Relaxed structures: Al0.25Ga0.75As/In0.375Ga0.625As on GaAs(001)

Each layer is strained to the substrate's lattice, and an alloy is one quasirandom cell.

A superlattice of the two layers (Al7As48Ga32In9), relaxed in r2SCAN:
96
Lattice="7.9917 0 0 0 7.9917 0 0 0 34.8947" pbc="T T T"
Ga 3.996 4.041 0.698
Ga 7.991 4.042 0.659
Al 0.002 7.948 0.654
Ga 3.998 7.945 0.664
As 1.988 4.023 2.096
As 6.002 4.024 2.094
As 1.993 7.961 2.079
As 5.999 7.96 2.079
Al 1.996 1.993 3.471
Ga 5.995 1.994 3.479
Al 1.996 5.997 3.523
Ga 5.995 5.996 3.53
As 0.003 1.995 4.9
As 3.993 1.997 4.897
As 0.001 5.996 4.933
As 3.994 5.993 4.93
Ga 3.999 0.004 6.332
Ga 7.988 0.005 6.332
Ga 3.999 3.991 6.331
Ga 7.989 3.991 6.332
As 1.996 0.005 7.745
As 5.995 0.003 7.747
As 1.999 3.991 7.747
As 5.993 3.992 7.749
Al 1.993 1.997 9.159
Ga 5.995 1.997 9.162
Ga 1.995 5.995 9.158
Ga 5.996 5.994 9.161
As 0.001 1.994 10.577
As 3.994 1.989 10.562
As 3.996 6.001 10.572
As 7.991 5.998 10.586
Al 0 0.008 12.002
Ga 3.999 0.006 11.998
Ga 3.998 3.989 11.961
Ga 7.99 3.99 11.993
As 1.998 0.015 13.42
As 5.994 0.013 13.421
As 2.019 3.983 13.39
As 5.974 3.985 13.391
Al 2.016 2.012 14.843
Al 2.013 5.982 14.788
Ga 5.976 5.982 14.798
Ga 5.974 2.012 14.851
As 0.003 2.082 16.231
As 0.003 5.924 16.153
As 3.992 5.993 16.224
As 3.993 1.992 16.308
Ga 3.999 4.032 17.682
Ga 7.988 4.042 17.68
Ga 4 7.946 17.698
In 7.99 7.964 17.744
As 2 4.083 19.093
As 5.992 4.083 19.097
As 2.118 7.895 19.226
As 5.876 7.895 19.23
In 2.043 2.035 20.684
In 5.95 2.035 20.687
Ga 2.038 5.945 20.674
Ga 5.955 5.946 20.676
As 0.001 5.982 22.038
As 0.001 1.984 22.233
As 3.996 5.882 22.168
As 3.996 2.102 22.363
In 0 4.036 23.77
Ga 3.996 4.039 23.785
In 0 7.928 23.777
In 3.996 7.941 23.779
As 2.099 4.016 25.306
As 5.893 4.016 25.305
As 2 7.982 25.425
As 5.992 7.982 25.425
Ga 2.035 2.039 26.769
Ga 5.957 2.039 26.769
Ga 2.035 5.961 26.768
Ga 5.957 5.961 26.768
As 0 2.117 28.138
As 0 5.891 28.096
As 3.996 5.989 28.221
As 3.996 2 28.263
Ga 0 4.036 29.643
In 0 7.974 29.619
Ga 3.996 4.024 29.664
Ga 3.996 7.958 29.665
As 1.993 4.082 31.068
As 5.998 4.083 31.067
As 2.08 7.905 31.151
As 5.911 7.904 31.15
In 2.012 2.021 32.638
In 5.979 2.021 32.634
Ga 2.012 5.97 32.619
Ga 5.979 5.97 32.619
As 7.991 5.993 34.046
As 3.996 5.97 34.077
As 7.989 1.999 34.244
As 3.998 2.014 34.273
